Relaxed structures: Im-3m Li(110) on Pnnm Zr2Se(010)

11 cells of Li(110) on 2 of Zr2Se(010), with [3-3-1] along [001]; the film is strained by +2.5% and −4.8% in the plane and −0.1% along its normal. The learned potential PET-MAD placed the film on the substrate, for up to three pairs of terminations. DFT then relaxed up to 6 Å on each side of the interface, with the rest of the substrate held and the rest of the film rigid, and the same atoms of each slab alone.

The interface (Li55Se24Zr48), relaxed in r2SCAN+rVV10:
127
Lattice="7.2359 0 0 0 12.6612 0 0 0 40.32" pbc="T T F"
Se 3.613 10.351 7.029
Se 7.231 10.351 7.029
Zr 0.002 0.288 7.835
Zr 3.62 0.288 7.835
Se 0.002 3.145 8.052
Se 3.62 3.145 8.052
Zr 1.805 5.255 8.15
Zr 5.423 5.255 8.15
Zr 3.616 7.887 8.203
Zr 7.234 7.887 8.203
Zr 1.807 10.755 9.057
Zr 5.425 10.755 9.057
Zr 1.812 1.885 9.747
Zr 5.43 1.885 9.747
Zr 0 4.743 10.554
Zr 3.618 4.743 10.554
Zr 1.811 7.349 10.604
Zr 5.429 7.349 10.604
Se 0 9.406 10.659
Se 3.618 9.406 10.659
Zr 3.615 12.242 11.144
Zr 7.233 12.242 11.144
Se 0.002 2.306 11.787
Se 3.62 2.306 11.787
Se 1.809 5.33 12.643
Se 5.427 5.33 12.643
Zr 1.809 10.121 12.586
Zr 5.427 10.121 12.586
Zr 0 7.318 13.269
Zr 3.618 7.318 13.269
Zr 1.809 0.988 13.374
Zr 5.427 0.988 13.374
Se 0 11.661 14
Se 3.618 11.661 14
Zr 0 3.791 14.056
Zr 3.618 3.791 14.056
Se 1.809 8.645 14.883
Se 5.427 8.645 14.883
Zr 1.809 5.917 15.53
Zr 5.427 5.917 15.53
Zr 0 1.059 16.005
Zr 3.618 1.059 16.005
Se 1.809 3.115 16.012
Se 5.427 3.115 16.012
Zr 1.809 11.109 16.066
Zr 5.427 11.109 16.066
Zr 0.002 8.245 16.942
Zr 3.617 8.246 16.942
Zr 0.005 4.426 17.676
Zr 3.613 4.426 17.678
Zr 1.809 1.506 18.444
Zr 5.429 1.515 18.45
Zr 3.625 11.57 18.483
Zr 7.231 11.57 18.482
Se 1.81 9.534 18.63
Se 5.428 9.539 18.616
Zr 1.81 6.702 19.075
Zr 5.427 6.705 19.053
Se 1.805 3.916 19.703
Se 5.432 3.947 19.684
Se 3.613 0.834 20.528
Se 0.011 0.858 20.529
Zr 3.635 8.815 20.574
Zr 7.221 8.803 20.571
Zr 1.793 11.433 20.861
Zr 5.445 11.458 20.952
Zr 0.017 5.178 21.309
Zr 3.602 5.171 21.297
Zr 1.832 2.342 21.928
Zr 5.418 2.383 21.859
Se 5.423 7.147 21.938
Se 1.813 7.214 21.993
Li 1.752 9.728 23.233
Li 3.429 12.364 23.193
Li 0.26 12.594 23.265
Li 5.591 10.129 23.567
Li 5.376 5.268 23.787
Li 7.148 7.507 23.76
Li 3.72 7.653 23.75
Li 1.848 5.44 23.873
Li 3.58 3.332 24.058
Li 0.017 3.378 24.077
Li 5.385 1.014 24.402
Li 2.815 0.804 25.799
Li 3.465 9.94 25.939
Li 0.719 10.889 25.877
Li 0.258 1.61 26.22
Li 1.6 7.668 26.216
Li 6.916 5.42 26.256
Li 4.072 6.2 26.275
Li 5.991 8.568 26.283
Li 5.011 3.042 26.405
Li 2.136 3.985 26.406
Li 5.392 11.972 26.482
Li 0.541 0.018 28.712
Li 5.146 1.169 28.712
Li 2.514 2.321 28.712
Li 7.119 3.472 28.712
Li 4.488 4.623 28.712
Li 1.856 5.774 28.712
Li 6.461 6.925 28.712
Li 3.83 8.076 28.712
Li 1.199 9.227 28.712
Li 5.803 10.378 28.712
Li 3.172 11.529 28.712
Li 2.841 0.596 31.122
Li 0.209 1.746 31.122
Li 4.814 2.897 31.122
Li 2.183 4.048 31.122
Li 6.787 5.2 31.122
Li 4.156 6.351 31.122
Li 1.525 7.502 31.122
Li 6.13 8.653 31.122
Li 3.498 9.804 31.122
Li 0.867 10.955 31.122
Li 5.472 12.106 31.122
Li 0.532 0.021 33.474
Li 5.136 1.172 33.474
Li 2.505 2.323 33.474
Li 7.11 3.474 33.474
Li 4.479 4.625 33.474
Li 1.847 5.776 33.474
Li 6.452 6.927 33.474
Li 3.821 8.078 33.474
Li 1.189 9.229 33.474
Li 5.794 10.38 33.474
Li 3.163 11.531 33.474

The strained slab of Im-3m Li(110) alone (Li55), relaxed in r2SCAN+rVV10:
55
Lattice="7.2359 0 0 0 12.6612 0 0 0 23.04" pbc="T T F"
Li 0.524 0.016 6.76
Li 5.129 1.167 6.76
Li 2.498 2.318 6.76
Li 7.103 3.469 6.76
Li 4.471 4.62 6.76
Li 1.84 5.771 6.76
Li 6.445 6.922 6.76
Li 3.813 8.073 6.76
Li 1.182 9.224 6.76
Li 5.787 10.375 6.76
Li 3.156 11.526 6.76
Li 2.833 0.591 9.111
Li 0.202 1.742 9.111
Li 4.807 2.893 9.111
Li 2.176 4.044 9.111
Li 6.78 5.195 9.111
Li 4.149 6.346 9.111
Li 1.518 7.497 9.111
Li 6.123 8.648 9.111
Li 3.491 9.799 9.111
Li 0.86 10.95 9.111
Li 5.465 12.101 9.111
Li 0.535 0.013 11.517
Li 5.139 1.164 11.517
Li 2.508 2.315 11.517
Li 7.113 3.466 11.517
Li 4.482 4.617 11.517
Li 1.85 5.768 11.517
Li 6.455 6.919 11.517
Li 3.824 8.07 11.517
Li 1.193 9.221 11.517
Li 5.797 10.372 11.517
Li 3.166 11.523 11.517
Li 2.834 0.59 13.927
Li 0.203 1.741 13.927
Li 4.808 2.892 13.927
Li 2.177 4.043 13.927
Li 6.781 5.194 13.927
Li 4.15 6.345 13.927
Li 1.519 7.496 13.927
Li 6.124 8.647 13.927
Li 3.492 9.798 13.927
Li 0.861 10.949 13.927
Li 5.466 12.1 13.927
Li 0.526 0.015 16.28
Li 5.13 1.166 16.28
Li 2.499 2.317 16.28
Li 7.104 3.468 16.28
Li 4.473 4.619 16.28
Li 1.841 5.77 16.28
Li 6.446 6.921 16.28
Li 3.815 8.072 16.28
Li 1.183 9.223 16.28
Li 5.788 10.374 16.28
Li 3.157 11.525 16.28

The interface (Li55Se24Zr48), relaxed in r2SCAN+rVV10:
127
Lattice="7.2359 0 0 0 12.6612 0 0 0 40.32" pbc="T T F"
Se 1.809 5.531 7.12
Se 5.427 5.531 7.12
Zr 1.809 10.104 7.293
Zr 5.427 10.104 7.293
Zr 0.001 7.472 7.837
Zr 3.619 7.472 7.837
Zr 1.809 1.311 8.198
Zr 5.427 1.311 8.198
Se 3.617 11.883 8.364
Se 7.235 11.883 8.364
Zr 3.617 3.945 8.479
Zr 7.235 3.945 8.479
Se 1.809 8.696 9.454
Se 5.427 8.696 9.454
Zr 1.81 5.966 10.024
Zr 5.428 5.966 10.024
Se 1.809 3.145 10.391
Se 5.427 3.145 10.391
Zr 0 1.115 10.541
Zr 3.618 1.115 10.541
Zr 1.809 11.163 10.529
Zr 5.427 11.163 10.529
Zr 3.617 8.203 11.428
Zr 7.235 8.203 11.428
Zr 0 4.44 12.122
Zr 3.618 4.44 12.122
Zr 1.809 1.552 12.96
Zr 5.427 1.552 12.96
Se 1.809 9.546 13.014
Se 5.427 9.546 13.014
Zr 0 11.602 13.021
Zr 3.618 11.602 13.021
Zr 1.809 6.744 13.496
Zr 5.427 6.744 13.496
Se 1.809 4.016 14.143
Se 5.427 4.016 14.143
Se 0 1 15.026
Se 3.618 1 15.026
Zr 0 8.87 14.969
Zr 3.618 8.87 14.969
Zr 1.809 11.673 15.652
Zr 5.427 11.673 15.652
Zr 0 5.343 15.757
Zr 3.618 5.343 15.757
Zr 1.809 2.54 16.439
Zr 5.427 2.54 16.439
Se 1.809 7.331 16.383
Se 5.427 7.331 16.383
Se 0 10.338 17.267
Se 3.621 10.34 17.271
Zr 0 0.416 17.889
Zr 3.62 0.416 17.89
Se 0 3.283 18.335
Se 3.62 3.278 18.337
Zr 1.808 5.313 18.406
Zr 5.428 5.313 18.41
Zr 0 7.879 18.466
Zr 3.619 7.876 18.45
Zr 1.807 10.729 19.284
Zr 5.436 10.743 19.291
Zr 1.804 1.957 19.94
Zr 5.435 1.956 19.94
Zr 3.607 4.829 20.839
Zr 0.008 4.889 20.832
Zr 1.859 7.417 20.93
Zr 5.381 7.41 20.934
Se 0 9.518 21.059
Se 3.633 9.568 21.13
Zr 0.017 12.38 21.213
Zr 3.605 12.367 21.202
Se 3.627 2.346 21.944
Se 0 2.395 21.956
Li 1.747 10.271 22.708
Li 5.576 10.359 22.776
Li 1.764 1.196 23.326
Li 5.498 1.263 23.435
Li 7.181 7.905 23.4
Li 5.14 5.879 23.506
Li 2.037 6.023 23.572
Li 3.651 8.424 23.552
Li 0.053 3.937 23.887
Li 3.41 3.548 24.014
Li 3.712 11.793 24.227
Li 0.746 11.554 25.056
Li 1.469 8.134 25.927
Li 5.88 9.206 25.876
Li 6.831 5.866 26.103
Li 4.042 6.763 26.134
Li 2.994 1.196 26.235
Li 0.312 2.142 26.177
Li 5.032 3.502 26.297
Li 2.114 4.497 26.322
Li 5.583 12.541 26.272
Li 3.223 10.271 26.392
Li 0.529 0.526 28.646
Li 5.134 1.677 28.646
Li 2.502 2.828 28.646
Li 7.107 3.979 28.646
Li 4.476 5.13 28.646
Li 1.845 6.281 28.646
Li 6.449 7.432 28.646
Li 3.818 8.583 28.646
Li 1.187 9.734 28.646
Li 5.792 10.885 28.646
Li 3.16 12.036 28.646
Li 2.829 1.103 31.056
Li 0.198 2.254 31.056
Li 4.802 3.405 31.056
Li 2.171 4.556 31.056
Li 6.776 5.707 31.056
Li 4.144 6.858 31.056
Li 1.513 8.009 31.056
Li 6.118 9.16 31.056
Li 3.487 10.311 31.056
Li 0.855 11.462 31.056
Li 5.46 12.613 31.056
Li 0.52 0.528 33.409
Li 5.125 1.679 33.409
Li 2.493 2.83 33.409
Li 7.098 3.981 33.409
Li 4.467 5.132 33.409
Li 1.835 6.283 33.409
Li 6.44 7.434 33.409
Li 3.809 8.585 33.409
Li 1.178 9.736 33.409
Li 5.782 10.887 33.409
Li 3.151 12.038 33.409

The interface (Li55Se24Zr48), relaxed in r2SCAN+rVV10:
127
Lattice="7.2359 0 0 0 12.6612 0 0 0 40.96" pbc="T T F"
Se 1.807 5.292 6.587
Se 5.425 5.292 6.587
Zr 3.617 7.106 7.461
Zr 7.235 7.106 7.461
Zr 3.616 3.936 8.068
Zr 7.234 3.936 8.068
Se 1.806 8.765 8.609
Se 5.424 8.765 8.609
Zr 1.809 5.954 9.492
Zr 5.427 5.954 9.492
Zr 3.613 0.988 9.882
Zr 7.231 0.988 9.882
Se 1.806 3.081 9.905
Se 5.424 3.081 9.905
Zr 1.807 11.121 9.988
Zr 5.425 11.121 9.988
Zr 3.617 8.243 10.713
Zr 7.235 8.243 10.713
Zr 3.615 4.454 11.528
Zr 7.233 4.454 11.528
Zr 1.81 1.55 12.35
Zr 5.428 1.55 12.35
Se 1.81 9.558 12.388
Se 5.428 9.558 12.388
Zr 0.002 11.625 12.367
Zr 3.62 11.625 12.367
Zr 1.809 6.744 12.871
Zr 5.427 6.744 12.871
Se 1.809 4.016 13.518
Se 5.427 4.016 13.518
Zr 0 8.87 14.345
Zr 3.618 8.87 14.345
Se 0 1 14.401
Se 3.618 1 14.401
Zr 1.809 11.673 15.027
Zr 5.427 11.673 15.027
Zr 0 5.343 15.132
Zr 3.618 5.343 15.132
Zr 1.809 2.54 15.814
Zr 5.427 2.54 15.814
Se 1.809 7.331 15.758
Se 5.427 7.331 15.758
Se 0 10.347 16.641
Se 3.618 10.347 16.641
Zr 0 0.413 17.288
Zr 3.618 0.413 17.288
Se 3.619 3.225 17.766
Se 7.235 3.224 17.779
Zr 1.808 5.279 17.803
Zr 5.435 5.277 17.807
Zr 3.629 7.863 17.839
Zr 7.235 7.867 17.819
Zr 1.816 10.785 18.611
Zr 5.422 10.784 18.613
Zr 1.797 1.877 19.423
Zr 5.43 1.881 19.424
Se 0.005 9.425 20.109
Zr 3.624 4.879 20.195
Se 3.624 9.434 20.177
Zr 0.009 4.834 20.267
Zr 1.821 7.378 20.485
Zr 5.466 7.379 20.54
Zr 3.61 12.264 20.707
Zr 7.234 12.268 20.699
Se 3.606 2.427 21.404
Se 7.232 2.372 21.484
Zr 1.729 10.165 22.043
Zr 5.492 10.171 22.037
Zr 5.307 0.863 22.846
Zr 1.903 0.861 22.875
Li 1.278 6.316 23.152
Li 3.287 3.996 23.28
Li 5.301 6.125 23.312
Li 0.142 3.651 23.646
Se 3.6 11.45 23.568
Se 7.219 11.654 23.57
Li 3.553 8.528 24.125
Li 7.131 8.557 24.338
Li 5.427 10.92 25.226
Li 5.219 2.975 25.33
Li 1.728 10.913 25.277
Li 7.186 0.797 25.371
Li 3.632 0.493 25.458
Li 2.178 2.804 25.658
Li 2.788 5.845 25.779
Li 6.85 5.784 26.194
Li 4.966 8.013 27.148
Li 1.629 8.368 27.177
Li 1.582 0.308 27.641
Li 0.203 3.235 27.636
Li 6.854 10.543 27.644
Li 3.634 10.857 27.627
Li 5.384 0.856 27.673
Li 4.392 4.331 27.698
Li 3.356 0.351 30.012
Li 0.725 1.502 30.012
Li 5.33 2.653 30.012
Li 2.698 3.804 30.012
Li 0.067 4.955 30.012
Li 4.672 6.106 30.012
Li 2.041 7.257 30.012
Li 6.645 8.408 30.012
Li 4.014 9.559 30.012
Li 1.383 10.71 30.012
Li 5.987 11.861 30.012
Li 5.656 0.928 32.422
Li 3.025 2.079 32.422
Li 0.393 3.23 32.422
Li 4.998 4.381 32.422
Li 2.367 5.532 32.422
Li 6.971 6.683 32.422
Li 4.34 7.834 32.422
Li 1.709 8.985 32.422
Li 6.314 10.136 32.422
Li 3.682 11.287 32.422
Li 1.051 12.438 32.422
Li 3.347 0.353 34.775
Li 0.716 1.504 34.775
Li 5.32 2.655 34.775
Li 2.689 3.806 34.775
Li 0.058 4.957 34.775
Li 4.662 6.108 34.775
Li 2.031 7.26 34.775
Li 6.636 8.411 34.775
Li 4.005 9.562 34.775
Li 1.373 10.713 34.775
Li 5.978 11.864 34.775
